Relaxed structures from a DFT study of these cases:
- an O vacancy with 2 N in place of 2 O beside it near the interface of amorphous SiO2 on amorphous InGaZnO4 (model 2)
- an O vacancy near the interface of amorphous SiO2 on amorphous InGaZnO4 (model 2)

They can include metastable forms and reference structures, such as a clean host or a free molecule. Learned potentials proposed many of the starting structures, and made any amorphous part.

A periodic cell (Ga20In20N2O147Si35Zn20, charge +4, net moment 2 μB), relaxed in r2SCAN:
244
Lattice="11 0 0 0 11 0 0 0 26.7144" pbc="T T T"
In 8.93 6.66 0.148
O 3.303 9.159 0.077
In 10.985 9.253 0.122
N 7.056 2.208 0.332
Zn 9.022 1.641 0.385
Zn 0.164 3.982 0.666
O 6.962 7.274 0.731
Zn 5.96 0.667 0.76
O 9.682 10.851 0.94
O 6.396 9.763 1.083
Ga 2.586 10.62 1.1
Zn 2.566 7.596 1.159
O 9.724 8.112 1.493
O 4.28 0.372 1.638
O 3.976 6.368 1.613
Zn 2.725 2.561 1.808
O 9.524 3.319 1.794
O 1.401 9.327 1.837
N 8.551 4.216 1.866
O 9.03 5.482 2.021
In 6.36 3.573 2.056
O 1.775 0.961 2.203
O 1.355 4.077 2.21
In 8.266 9.664 2.271
Zn 10.793 0.655 2.471
O 4.188 3.527 2.633
In 5.549 7.161 2.603
Zn 10.717 7.04 2.74
O 1.584 6.988 2.962
In 2.939 5.315 3.168
O 7.384 7.988 3.341
Ga 4.727 10.519 3.267
O 6.609 5.283 3.402
O 3.854 8.89 3.385
O 9.016 0.157 3.485
O 6.521 2.224 3.568
Ga 1.952 8.728 3.633
O 6.492 10.465 3.772
In 0.066 3.74 3.942
Ga 8.114 6.386 4.031
O 0.195 1.71 4.159
Zn 4.729 2.4 4.275
Zn 1.953 0.918 4.4
O 4.429 6.395 4.416
O 9.924 6.523 4.409
O 3.912 0.636 4.519
Ga 7.443 0.967 4.519
O 1.096 10.074 4.593
O 1.667 4.799 5.095
Zn 6.958 8.961 5.13
Zn 10.071 0.18 5.193
Ga 5.755 5.189 5.211
O 1.996 7.859 5.541
O 4.487 3.82 5.556
O 7.024 6.683 5.578
O 8.753 1.593 5.72
Ga 3.869 7.711 5.655
O 8.54 9.754 5.913
O 5.178 9.037 6.019
Ga 2.755 3.764 6.249
In 0.292 6.402 6.168
O 6.283 1.068 6.274
O 2.402 1.932 6.252
O 7.067 4.285 6.321
Ga 1.178 9.541 6.445
In 4.45 0.081 6.571
In 9.194 3.372 6.681
O 0.097 0.049 6.87
O 9.557 5.424 6.995
O 4.36 6.68 7.129
Ga 7.767 5.919 7.196
Zn 6.278 2.797 7.343
O 10.88 8.352 7.304
O 2.786 9.931 7.257
Zn 7.988 0.557 7.381
Ga 0.989 1.518 7.45
O 0.098 3.136 7.503
Ga 9.047 8.934 7.485
Zn 5.834 7.971 7.669
O 7.781 7.662 7.921
O 2.833 4.228 8.031
O 1.206 6.187 8.113
O 8.12 2.4 8.241
Ga 3.144 6.188 8.433
O 4.49 0.676 8.62
O 8.467 10.214 8.689
Zn 0.847 4.367 8.805
Zn 3.469 2.529 8.902
O 5.459 3.144 9.018
O 7.275 5.35 8.959
O 1.77 1.454 9.104
Ga 0.647 7.827 9.191
O 5.347 8.854 9.232
In 3.479 9.819 9.253
O 2.581 7.788 9.51
Ga 5.76 4.72 9.915
O 4.312 5.884 9.857
O 10.11 7.159 9.907
Ga 8.629 2.622 9.996
Ga 8.727 5.963 9.972
O 10.03 1.45 10.121
O 0.489 9.543 10.051
Zn 9.78 10.517 10.087
In 5.302 1.338 10.53
Ga 0.739 1.936 10.545
O 9.312 4.279 10.521
In 6.877 8.864 10.583
O 1.075 3.811 10.743
O 3.74 2.669 10.867
O 3.439 10.658 11.132
O 7.333 2.017 11.183
O 7.879 7.043 11.229
Ga 3.809 7.089 11.243
O 6.002 10.61 11.484
O 8.644 9.712 11.56
Ga 2.756 3.908 11.687
O 6.028 4.731 11.725
In 1.535 10.093 11.789
O 5.379 7.883 12.019
O 0.908 1.099 12.143
Zn 10.522 4.55 12.059
O 3.06 5.659 12.26
In 9.633 7.955 12.27
O 2.749 8.271 12.275
O 10.863 6.337 12.556
In 7.522 0.317 12.668
Zn 6.945 3.347 12.703
In 6.745 6.337 12.902
In 4.351 9.696 12.882
Zn 1.51 7.001 13.139
O 0.287 9.053 13.303
O 2.526 3.397 13.428
O 6.156 1.882 13.612
O 8.09 4.675 13.592
O 10.351 3.423 13.701
O 8.992 0.727 13.93
O 8.234 7.531 13.892
O 2.413 10.465 13.853
In 0.957 2.037 13.981
In 3.461 4.989 14.328
O 5.658 10.509 14.267
O 5.275 6.127 14.463
Si 1.101 9.817 14.53
Si 9.162 4.045 14.662
Si 5.609 1.019 14.886
O 2.122 6.441 14.997
O 0.153 0.038 15.069
Si 9.505 10.983 15.245
O 4.125 1.495 15.331
Si 8.165 8.088 15.42
O 8.922 9.499 15.381
O 8.309 3.005 15.552
O 3.984 8.151 15.613
Si 5.279 7.176 15.745
O 1.646 2.476 15.805
O 9.827 5.04 15.761
O 6.578 8.098 15.78
O 1.391 8.834 15.761
Si 2.468 7.668 16.018
O 6.581 1.173 16.182
Si 3.158 2.393 16.249
O 3.886 3.957 16.231
O 9.174 0.773 16.607
Si 7.978 1.859 16.639
O 8.854 7.246 16.594
O 5.088 6.198 17.019
Si 9.374 5.815 17.111
Si 4.632 4.732 17.516
O 2.445 7.295 17.57
O 3.174 1.964 17.789
O 5.886 3.887 18.006
O 8.207 5.072 17.953
O 7.965 2.443 18.147
O 10.59 6.045 18.142
O 0.723 0.836 18.426
Si 7.382 3.868 18.629
O 3.585 4.821 18.719
Si 2.023 1.746 18.893
Si 2.461 7.845 19.089
O 9.872 9.745 19.062
O 2.788 9.421 19.157
O 1.414 3.143 19.418
Si 10.797 0.033 19.494
Si 10.796 6.474 19.688
O 1.048 7.48 19.767
O 2.866 0.952 20.044
O 3.57 7.093 19.979
Si 3.714 5.51 20.185
O 7.345 4.001 20.257
O 9.556 7.35 20.282
Si 9.224 8.929 20.338
O 9.798 1.02 20.351
Si 2.463 10.427 20.392
O 0.041 5.122 20.568
O 7.603 9.095 20.566
O 0.873 10.46 20.581
Si 1.218 4.018 20.754
O 5.176 5.34 20.798
O 2.59 4.814 21.112
Si 6.291 4.395 21.42
O 9.775 9.771 21.663
O 3.137 9.899 21.748
Si 9.382 0.37 21.784
O 0.916 2.958 21.946
Si 7.218 9.723 22.02
O 7.79 0.258 22.138
O 5.602 3.079 22.051
O 5.658 9.727 22.361
O 6.894 5.243 22.68
O 4.288 0.98 22.815
Si 4.249 10.374 22.788
O 10.094 1.232 22.951
O 7.949 8.758 23.138
Si 0.287 2.28 23.242
Si 4.9 2.36 23.29
O 9.288 5.367 23.58
O 3.747 3.296 24.016
Si 7.739 5.384 24.01
O 1.319 1.491 24.227
O 10.8 3.458 24.23
O 0.815 5.951 24.198
O 3.842 9.916 24.287
O 6.004 2.089 24.478
Si 10.546 5.003 24.501
Si 8.382 8.342 24.588
O 3 7.436 24.724
O 7.713 6.814 24.848
O 7.325 4.297 25.17
Si 1.889 6.427 25.313
O 9.848 8.177 25.292
Si 3.818 8.704 25.328
Si 3.47 3.662 25.562
O 5.318 8.206 25.642
Si 6.386 3.065 25.705
O 7.641 9.28 25.689
Si 1.244 1.498 25.838
O 2.612 5.009 25.809
O 10.16 5.119 26.113
O 2.587 2.445 26.338
O 4.95 3.701 26.291
O 1.405 10.957 26.331
O 10.966 2.177 26.586
O 1.165 7.182 26.567
Si 6.502 8.613 26.627

A periodic cell (Ga20In20N2O147Si35Zn20, charge +3, net moment 1 μB), relaxed in r2SCAN:
244
Lattice="11 0 0 0 11 0 0 0 26.7144" pbc="T T T"
O 3.252 9.23 0.049
Si 6.315 8.249 0.075
In 9.06 6.661 0.183
In 10.909 9.302 0.228
Zn 8.904 1.53 0.273
N 7.098 2.451 0.373
Zn 10.719 3.791 0.665
O 6.996 6.866 0.658
O 9.48 10.793 0.945
Ga 2.518 10.687 1.06
Zn 2.53 7.659 1.166
Zn 5.715 1.438 1.278
O 6.046 9.064 1.466
O 9.677 8.138 1.598
O 4.252 0.335 1.654
Zn 2.374 2.682 1.686
O 3.941 6.466 1.653
N 8.994 5.179 1.823
O 1.436 9.34 1.858
O 1.112 4.21 1.993
O 1.595 0.993 2.14
O 9.64 2.691 2.097
In 7.616 3.577 2.248
In 8.127 9.612 2.286
Zn 10.522 0.867 2.497
In 5.704 6.983 2.57
O 3.7 3.507 2.743
O 9.617 5.408 3.022
O 1.509 7.022 3.031
Zn 10.632 7.22 2.981
In 2.847 5.369 3.107
O 6.444 2.132 3.216
Ga 4.701 10.41 3.232
O 7.423 7.952 3.502
O 8.974 0.051 3.584
O 6.875 5.216 3.595
In 0.001 3.648 3.671
Ga 1.861 8.758 3.683
O 3.741 8.898 3.675
O 6.469 10.481 3.732
Zn 4.67 2.511 4.043
Zn 1.977 0.882 4.241
O 0.287 1.777 4.346
O 3.929 0.684 4.416
O 4.491 6.361 4.367
Ga 8.211 6.498 4.363
Ga 7.384 1.022 4.459
O 1.045 10.116 4.63
O 9.897 7.181 4.794
O 1.482 4.723 5.045
Zn 10.018 0.397 5.24
Zn 6.936 9.076 5.153
O 8.749 2.027 5.252
Ga 5.755 5.188 5.254
O 4.509 3.773 5.543
Ga 3.889 7.798 5.502
O 1.97 7.88 5.608
O 6.941 6.726 5.77
Ga 2.725 3.741 6.143
O 5.17 9.125 6.051
O 6.308 1.09 6.186
In 0.322 6.448 6.185
O 8.366 9.949 6.173
O 2.496 1.895 6.322
O 7.036 4.291 6.404
In 4.344 0.197 6.471
Ga 1.12 9.583 6.458
In 9.147 3.311 6.772
O 0.001 0.097 6.897
O 9.533 5.366 6.861
O 4.325 6.725 7.023
Zn 6.213 2.777 7.282
Ga 7.774 5.884 7.278
O 2.711 10.053 7.263
Ga 1.017 1.506 7.435
O 10.871 8.417 7.419
Zn 7.725 0.377 7.507
O 0.069 3.098 7.548
Zn 5.847 7.942 7.579
Ga 9.044 8.936 7.58
O 2.829 4.245 7.935
O 7.846 7.615 8.049
O 1.202 6.196 8.116
O 8.088 2.21 8.225
Ga 3.16 6.202 8.345
O 4.587 0.659 8.549
Zn 3.484 2.555 8.842
Zn 0.884 4.362 8.768
O 8.359 10.102 8.899
O 5.465 3.13 8.988
O 7.339 5.259 9.012
O 1.806 1.463 9.094
Ga 0.673 7.833 9.205
O 5.379 8.767 9.195
In 3.564 9.801 9.172
O 2.618 7.797 9.471
O 4.32 5.859 9.785
Ga 5.761 4.693 9.907
Ga 8.635 2.567 9.978
Ga 8.774 5.927 10.012
O 10.2 7.076 9.981
O 10.056 1.427 10.129
O 0.487 9.525 10.096
Zn 9.802 10.509 10.171
In 7.008 8.88 10.439
In 5.296 1.315 10.5
Ga 0.767 1.94 10.522
O 9.339 4.218 10.52
O 1.1 3.814 10.724
O 3.759 2.679 10.825
O 3.5 10.662 11.06
O 7.334 2.002 11.166
O 7.926 7.042 11.221
Ga 3.846 7.091 11.163
O 6.058 10.578 11.401
O 8.694 9.686 11.635
Ga 2.782 3.917 11.655
O 6.033 4.723 11.716
In 1.603 10.102 11.761
Zn 10.565 4.533 12.046
O 5.416 7.862 11.955
O 0.957 1.104 12.121
O 3.098 5.668 12.217
O 2.796 8.272 12.22
In 9.683 7.923 12.289
O 10.896 6.297 12.627
In 7.528 0.279 12.653
Zn 6.981 3.341 12.677
In 4.43 9.664 12.788
In 6.761 6.35 12.862
Zn 1.56 7.013 13.104
O 0.354 9.024 13.287
O 2.553 3.409 13.401
O 6.178 1.881 13.585
O 8.114 4.665 13.583
O 10.378 3.413 13.702
O 2.47 10.455 13.812
O 8.997 0.708 13.919
O 8.264 7.496 13.893
In 0.99 2.04 13.959
O 5.721 10.494 14.192
In 3.499 5 14.291
O 5.303 6.147 14.431
Si 1.159 9.814 14.498
Si 9.185 4.039 14.656
Si 5.646 0.994 14.843
O 0.192 0.033 15.018
O 2.175 6.455 14.985
Si 9.545 10.959 15.213
O 4.157 1.442 15.291
Si 8.196 8.069 15.411
O 8.995 9.461 15.367
O 8.334 2.988 15.539
O 4.029 8.162 15.619
Si 5.319 7.181 15.723
O 1.696 2.46 15.781
O 9.843 5.022 15.775
O 6.606 8.118 15.759
O 1.446 8.855 15.751
Si 2.513 7.681 16.011
O 6.617 1.132 16.142
Si 3.211 2.36 16.211
O 3.957 3.917 16.171
O 9.214 0.745 16.578
Si 8.01 1.824 16.608
O 8.833 7.213 16.603
O 5.146 6.172 16.977
Si 9.386 5.797 17.126
Si 4.68 4.705 17.462
O 2.483 7.322 17.565
O 3.231 1.905 17.745
O 5.92 3.86 17.988
O 8.251 5.022 17.982
O 7.981 2.391 18.121
O 10.591 6.088 18.154
O 0.78 0.752 18.367
Si 7.409 3.81 18.629
O 3.583 4.806 18.617
Si 2.058 1.696 18.833
Si 2.522 7.833 19.098
O 9.868 9.712 19.097
O 2.875 9.399 19.218
O 1.432 3.112 19.291
Si 10.835 10.995 19.456
Si 10.843 6.472 19.707
O 1.114 7.453 19.774
O 2.876 0.941 20.028
O 3.63 7.042 19.951
Si 3.742 5.45 20.102
O 9.877 1.056 20.259
O 7.372 3.894 20.257
O 9.654 7.359 20.384
Si 9.27 8.93 20.425
Si 2.489 10.42 20.424
O 0.081 5.078 20.523
O 0.894 10.411 20.549
Si 1.251 3.956 20.653
O 5.212 5.232 20.656
O 7.658 9.009 20.706
O 2.621 4.748 21.022
Si 6.294 4.331 21.39
Si 9.368 0.485 21.694
O 9.778 9.879 21.694
O 0.979 2.843 21.796
O 3.1 9.949 21.83
O 7.755 0.408 21.905
Si 7.23 9.861 22.032
O 5.581 3.055 22.067
O 5.65 9.822 22.211
O 6.841 5.263 22.6
Si 4.278 10.395 22.816
O 4.278 0.994 22.924
O 9.997 1.405 22.862
Si 0.319 2.296 23.137
Si 4.883 2.397 23.348
O 7.915 9.251 23.392
O 9.191 5.237 23.539
O 3.682 3.33 23.99
Si 7.652 5.457 23.953
O 1.25 1.387 24.116
O 0.057 3.57 24.082
O 0.64 6.131 24.194
O 4.059 9.836 24.309
Si 10.501 5.014 24.426
O 5.984 2.203 24.547
O 7.636 6.943 24.619
O 2.818 7.548 24.684
Si 8.208 8.48 24.733
O 7.139 4.486 25.164
Si 1.754 6.51 25.307
O 9.68 8.278 25.432
Si 3.79 8.66 25.353
Si 3.341 3.713 25.524
Si 1.107 1.482 25.723
O 2.517 5.089 25.711
Si 6.288 3.232 25.768
O 5.137 7.867 25.774
O 10.07 5.04 26.014
O 7.37 9.167 25.959
O 2.388 2.499 26.247
O 10.738 2.107 26.328
O 4.781 3.697 26.317
O 1.301 10.973 26.311
O 1.069 7.234 26.606

A periodic cell (Ga20In20N2O147Si35Zn20, charge +2), relaxed in r2SCAN:
244
Lattice="11 0 0 0 11 0 0 0 26.7144" pbc="T T T"
O 3.162 9.272 0.029
Si 6.221 8.291 0.106
In 10.869 9.26 0.219
Zn 8.919 1.592 0.326
In 8.963 6.625 0.307
N 7.093 2.485 0.359
O 6.903 6.904 0.662
Zn 10.602 3.985 0.774
O 9.443 10.775 0.901
Ga 2.469 10.726 1.068
Zn 2.497 7.666 1.174
Zn 5.695 1.503 1.295
O 5.953 9.085 1.506
O 4.212 0.381 1.645
O 9.668 8.141 1.64
Zn 2.343 2.714 1.724
O 3.881 6.457 1.677
N 9.147 5.054 1.75
O 1.392 9.375 1.858
O 1.104 4.213 2.073
O 1.531 1.02 2.199
O 9.596 2.505 2.248
In 7.66 3.62 2.229
In 8.121 9.6 2.295
Zn 10.512 0.749 2.421
In 5.666 6.951 2.571
O 3.702 3.505 2.77
O 1.488 7.05 3.024
Zn 10.607 7.154 3.009
O 6.479 2.147 3.204
In 2.798 5.361 3.157
O 9.589 5.351 3.155
Ga 4.721 10.405 3.187
O 6.821 5.215 3.544
O 7.415 7.93 3.476
O 9.046 10.983 3.608
In 10.91 3.578 3.675
Ga 1.841 8.778 3.679
O 3.724 8.924 3.668
O 6.498 10.493 3.706
Zn 4.709 2.517 4.046
Zn 2.001 0.9 4.207
Ga 8.246 6.454 4.283
O 3.945 0.688 4.4
Ga 7.433 1.024 4.431
O 4.489 6.372 4.382
O 1.047 10.15 4.633
O 0.458 1.921 4.674
O 9.894 7.214 4.838
O 1.576 4.779 5.093
Zn 6.962 9.05 5.126
Zn 10.125 0.434 5.212
O 8.801 2.003 5.246
Ga 5.793 5.193 5.222
Ga 3.895 7.819 5.494
O 4.578 3.774 5.567
O 1.974 7.908 5.6
O 6.987 6.707 5.736
O 5.199 9.127 6.032
O 6.335 1.101 6.156
Ga 2.787 3.775 6.163
In 0.355 6.439 6.164
O 8.354 9.938 6.173
O 7.115 4.278 6.352
In 4.372 0.21 6.454
O 2.672 1.929 6.497
Ga 1.142 9.585 6.462
In 9.207 3.29 6.766
O 0.037 0.095 6.92
O 9.598 5.343 6.913
O 4.33 6.758 7.027
Zn 6.236 2.798 7.23
Ga 7.825 5.87 7.238
O 2.748 10.041 7.252
Ga 1.073 1.508 7.418
O 10.889 8.424 7.432
Zn 7.74 0.375 7.476
O 0.101 3.074 7.608
Zn 5.883 7.935 7.554
Ga 9.059 8.93 7.554
O 2.858 4.281 7.963
O 7.882 7.593 8.038
O 1.224 6.221 8.12
O 8.113 2.202 8.209
Ga 3.183 6.213 8.348
O 4.649 0.62 8.547
Zn 3.496 2.522 8.784
Zn 0.914 4.384 8.759
O 5.484 3.123 8.945
O 8.37 10.091 8.888
O 7.35 5.246 8.977
O 1.827 1.416 9.108
Ga 0.682 7.827 9.197
O 5.403 8.735 9.185
In 3.602 9.792 9.155
O 2.64 7.799 9.499
O 4.349 5.865 9.784
Ga 5.773 4.683 9.876
Ga 8.646 2.569 9.958
Ga 8.779 5.925 9.975
O 10.232 7.048 10.011
O 0.481 9.502 10.11
Zn 9.813 10.507 10.146
O 10.054 1.423 10.156
In 7.033 8.885 10.412
In 5.325 1.318 10.465
Ga 0.775 1.933 10.501
O 9.333 4.219 10.52
O 1.109 3.807 10.721
O 3.789 2.683 10.786
Ga 3.852 7.095 11.149
O 3.516 10.642 11.052
O 7.347 2.001 11.154
O 7.933 7.039 11.192
O 6.073 10.576 11.386
Ga 2.801 3.902 11.627
O 8.708 9.68 11.624
O 6.051 4.714 11.691
In 1.62 10.096 11.745
Zn 10.576 4.53 12.025
O 5.424 7.859 11.951
O 0.973 1.098 12.105
O 3.102 5.658 12.197
In 9.705 7.908 12.247
O 2.808 8.263 12.238
In 7.547 0.277 12.628
Zn 6.991 3.337 12.659
O 10.899 6.28 12.658
In 6.772 6.346 12.83
In 4.447 9.66 12.769
Zn 1.569 7 13.091
O 0.358 9.024 13.271
O 2.586 3.388 13.378
O 6.191 1.879 13.581
O 8.117 4.655 13.585
O 10.387 3.401 13.69
O 2.472 10.462 13.806
O 8.994 0.691 13.923
In 1.008 2.031 13.933
O 8.276 7.49 13.867
O 5.724 10.488 14.184
In 3.514 4.991 14.258
O 5.317 6.133 14.412
Si 1.163 9.807 14.48
Si 9.196 4.024 14.644
Si 5.655 0.987 14.831
O 0.196 0.02 15.016
O 2.19 6.434 14.978
Si 9.552 10.94 15.209
O 4.167 1.432 15.292
Si 8.204 8.051 15.386
O 9.01 9.439 15.371
O 8.348 2.971 15.533
O 4.04 8.15 15.603
Si 5.329 7.169 15.699
O 6.614 8.11 15.734
O 1.454 8.84 15.728
O 1.701 2.455 15.76
O 9.854 4.998 15.773
Si 2.523 7.669 15.992
O 6.623 1.12 16.134
Si 3.214 2.356 16.197
O 3.965 3.909 16.151
O 9.216 0.725 16.578
Si 8.016 1.808 16.599
O 8.82 7.183 16.583
O 5.159 6.163 16.959
Si 9.386 5.777 17.116
Si 4.683 4.698 17.442
O 2.49 7.325 17.55
O 3.218 1.912 17.737
O 5.919 3.851 17.975
O 8.259 5.001 17.985
O 7.978 2.374 18.113
O 10.589 6.086 18.142
O 0.776 0.74 18.352
Si 7.406 3.792 18.624
O 3.574 4.804 18.586
Si 2.046 1.692 18.824
Si 2.524 7.834 19.082
O 9.841 9.709 19.097
O 2.896 9.395 19.213
O 1.413 3.099 19.3
Si 10.832 10.979 19.443
Si 10.842 6.476 19.694
O 1.109 7.464 19.75
O 3.622 7.033 19.937
O 2.866 0.938 20.017
Si 3.741 5.442 20.073
O 9.897 1.053 20.251
O 7.361 3.863 20.252
O 9.648 7.355 20.37
Si 9.257 8.923 20.433
Si 2.492 10.415 20.415
O 0.089 5.088 20.514
O 0.896 10.38 20.52
O 5.221 5.227 20.599
Si 1.248 3.956 20.659
O 7.65 8.993 20.749
O 2.631 4.738 21.002
Si 6.27 4.315 21.372
Si 9.379 0.478 21.682
O 9.784 9.872 21.689
O 0.973 2.872 21.824
O 3.1 9.965 21.828
O 7.763 0.423 21.863
O 5.513 3.057 22.034
Si 7.229 9.886 22.056
O 5.645 9.871 22.217
O 6.796 5.238 22.586
Si 4.268 10.427 22.824
O 4.24 1.024 22.947
O 10.011 1.371 22.857
Si 0.257 2.356 23.155
Si 4.849 2.432 23.354
O 7.916 9.347 23.439
O 9.138 5.49 23.5
Si 7.589 5.546 23.933
O 3.658 3.366 24.008
O 10.809 3.631 23.999
O 0.656 6.134 24.139
O 1.207 1.541 24.189
O 4.051 9.865 24.312
Si 10.42 5.124 24.386
O 5.979 2.264 24.524
O 7.416 7.035 24.548
O 2.77 7.6 24.641
Si 8.105 8.504 24.767
O 7.154 4.532 25.146
Si 1.731 6.541 25.276
Si 3.728 8.697 25.351
Si 3.343 3.766 25.548
O 9.555 8.235 25.48
O 2.52 5.145 25.706
Si 1.069 1.6 25.798
Si 6.301 3.279 25.759
O 5.042 7.884 25.817
O 10.021 5.154 25.955
O 7.262 9.214 25.979
O 2.395 2.568 26.301
O 4.796 3.759 26.308
O 1.242 0.076 26.353
O 10.729 2.264 26.418
O 1.05 7.276 26.573

A periodic cell (Ga20In20N2O147Si35Zn20, charge -1, net moment 1 μB), relaxed in r2SCAN:
244
Lattice="11 0 0 0 11 0 0 0 26.7144" pbc="T T T"
O 3.194 9.244 0.026
Si 6.181 8.166 0.133
Zn 9 1.615 0.348
In 10.843 9.275 0.253
In 8.949 6.565 0.393
N 7.187 2.567 0.46
O 6.886 6.767 0.599
Zn 10.62 3.985 0.906
O 9.546 10.82 0.879
Ga 2.534 10.725 1.059
Zn 2.541 7.655 1.2
Zn 5.807 1.527 1.407
O 4.336 0.313 1.63
O 9.676 8.166 1.635
O 5.957 8.899 1.571
O 3.926 6.419 1.674
Zn 2.417 2.688 1.802
O 1.393 9.378 1.812
O 9.694 2.572 2.077
O 1.169 4.202 2.139
N 9.255 5.378 2.126
O 1.65 0.992 2.179
In 8.124 9.432 2.431
Zn 10.564 0.813 2.486
In 7.883 3.599 2.482
In 5.704 6.843 2.619
Zn 10.667 6.748 2.718
O 3.811 3.488 2.779
O 1.515 7.01 2.933
In 2.86 5.334 3.166
Ga 4.685 10.336 3.219
O 6.576 2.058 3.288
O 8.976 10.967 3.545
O 6.715 5.13 3.624
O 7.474 7.675 3.582
Ga 1.697 8.749 3.635
O 3.587 8.908 3.656
In 10.98 3.661 3.791
O 6.453 10.292 3.787
Ga 8.502 6.002 3.885
Zn 4.778 2.479 4.09
Zn 1.981 0.892 4.284
O 3.938 0.659 4.387
O 0.247 1.724 4.351
O 4.443 6.36 4.415
Ga 7.374 0.81 4.486
O 9.122 4.176 4.535
O 10.009 6.867 4.629
O 0.95 10.117 4.638
O 1.564 4.713 5.08
Zn 10.131 0.208 5.168
Zn 6.889 8.706 5.218
Ga 5.735 5.21 5.324
Ga 3.727 7.796 5.461
O 1.82 7.868 5.539
O 4.545 3.733 5.592
O 8.663 1.436 5.686
O 5.048 9.059 6
O 8.31 9.648 6.142
O 6.192 1.054 6.196
Ga 2.749 3.688 6.151
In 0.283 6.366 6.188
O 6.641 6.778 6.182
O 2.441 1.835 6.301
In 4.317 0.12 6.446
O 7.024 4.28 6.439
In 9.068 3.328 6.491
Ga 1.1 9.526 6.471
O 10.994 0.013 6.959
O 3.959 6.718 7.031
Zn 7.891 0.438 7.302
Zn 6.174 2.736 7.294
O 9.551 5.355 7.277
O 2.706 9.949 7.251
Ga 0.934 1.516 7.41
Ga 7.724 5.836 7.369
O 10.942 3.061 7.46
Zn 5.541 7.768 7.535
O 10.891 8.357 7.472
Ga 9.07 8.878 7.594
O 2.824 4.139 7.924
O 8.058 2.309 8.166
O 1.091 6.124 8.223
Ga 2.992 5.978 8.377
O 8.194 7.473 8.419
O 4.473 0.636 8.559
Zn 0.045 4.521 8.747
Zn 3.377 2.506 8.848
O 8.394 10.175 8.807
O 5.427 3.077 9.032
O 1.701 1.432 9.092
O 7.195 5.283 9.114
O 5.411 8.737 9.11
Ga 0.684 7.844 9.245
In 3.551 9.757 9.153
O 2.599 7.778 9.566
O 4.186 5.77 9.821
Ga 8.747 6.186 9.831
Ga 8.614 2.714 9.851
Ga 5.664 4.657 9.946
O 0.535 9.6 10.042
Zn 9.869 10.589 10.025
O 9.974 1.521 10.201
O 9.488 4.393 10.218
O 10.358 7.084 10.265
In 7.096 8.95 10.263
In 5.284 1.321 10.428
Ga 0.718 1.99 10.515
O 3.693 2.631 10.847
O 1.04 3.818 10.834
O 7.368 2.146 11.134
Ga 3.715 7.103 11.124
O 3.519 10.616 11.064
O 7.91 7.122 11.214
O 6.125 10.602 11.335
O 8.774 9.741 11.533
Ga 2.745 3.915 11.641
O 5.889 4.731 11.791
In 1.597 10.12 11.753
O 5.311 7.834 11.904
Zn 10.568 4.647 11.951
O 0.92 1.102 12.104
O 2.985 5.687 12.225
In 9.68 7.94 12.267
O 2.722 8.279 12.297
In 7.686 0.394 12.428
Zn 6.894 3.362 12.69
In 4.456 9.646 12.722
In 6.706 6.406 12.782
O 10.78 6.276 12.886
Zn 1.486 7.005 13.118
O 0.299 9.067 13.305
O 2.615 3.4 13.421
O 6.211 1.793 13.528
O 10.337 3.398 13.64
O 8.069 4.683 13.575
O 2.422 10.516 13.827
O 8.944 0.656 13.946
In 0.999 2.069 13.904
O 8.177 7.566 13.873
In 3.521 5.049 14.227
O 5.593 10.424 14.239
O 5.313 6.194 14.449
Si 1.133 9.839 14.494
Si 9.165 4.029 14.597
Si 5.631 0.94 14.784
O 2.184 6.447 15.026
O 0.165 0.033 15.064
Si 9.529 10.931 15.225
O 4.177 1.495 15.263
Si 8.162 8.069 15.404
O 8.3 2.983 15.5
O 9.009 9.431 15.455
Si 5.308 7.213 15.74
O 4.02 8.19 15.661
O 1.436 8.863 15.746
O 1.673 2.446 15.763
O 9.847 4.956 15.764
O 6.594 8.148 15.84
Si 2.504 7.694 16.012
O 6.597 1.095 16.1
Si 3.198 2.382 16.164
O 3.927 3.946 16.161
O 9.191 0.743 16.579
Si 7.978 1.807 16.55
O 8.793 7.143 16.557
O 5.121 6.195 16.996
Si 9.389 5.756 17.088
Si 4.658 4.717 17.439
O 2.477 7.349 17.58
O 3.213 1.922 17.712
O 5.914 3.883 17.947
O 8.29 4.983 18.003
O 7.935 2.362 18.075
O 10.605 6.103 18.099
O 0.788 0.725 18.351
Si 7.396 3.782 18.596
O 3.581 4.784 18.621
Si 2.055 1.69 18.805
Si 2.541 7.822 19.116
O 9.851 9.705 19.104
O 1.409 3.083 19.309
O 2.951 9.373 19.276
Si 10.857 10.963 19.449
Si 10.842 6.473 19.656
O 1.114 7.454 19.771
O 2.884 0.941 19.999
O 3.634 7.003 19.965
Si 3.741 5.41 20.111
O 7.338 3.819 20.221
O 9.948 1.03 20.288
O 9.633 7.338 20.322
Si 9.261 8.907 20.433
Si 2.526 10.426 20.441
O 0.065 5.079 20.466
O 0.93 10.356 20.512
Si 1.219 3.952 20.658
O 5.197 5.164 20.685
O 7.663 8.996 20.777
O 2.596 4.734 21.015
Si 6.298 4.248 21.393
Si 9.454 0.423 21.718
O 9.828 9.812 21.693
O 0.911 2.906 21.835
O 7.837 0.424 21.866
O 3.118 10.044 21.876
O 5.583 2.983 22.084
Si 7.255 9.909 22.086
O 5.666 9.947 22.171
O 6.927 5.151 22.557
O 10.14 1.228 22.913
Si 4.311 10.448 22.877
O 4.289 1.032 23.107
Si 0.243 2.377 23.195
Si 4.939 2.443 23.462
O 7.916 9.41 23.484
O 9.161 5.692 23.654
O 10.523 3.598 23.917
Si 7.584 5.595 23.946
O 3.781 3.436 24.063
O 1.326 1.74 24.198
O 0.709 5.975 24.195
O 4.15 9.77 24.31
O 7.215 7.101 24.379
Si 10.39 5.087 24.483
O 6.076 2.3 24.617
O 2.727 7.608 24.608
Si 8.018 8.473 24.781
O 7.207 4.581 25.163
Si 1.753 6.517 25.309
Si 3.733 8.636 25.362
O 9.448 8.135 25.483
Si 3.453 3.819 25.617
Si 1.196 1.669 25.822
O 2.628 5.191 25.756
Si 6.397 3.331 25.863
O 4.987 7.753 25.851
O 7.151 9.155 25.984
O 10.053 5.08 26.064
O 1.41 0.134 26.281
O 2.524 2.619 26.338
O 10.847 2.321 26.386
O 4.897 3.839 26.367
O 1.06 7.258 26.58
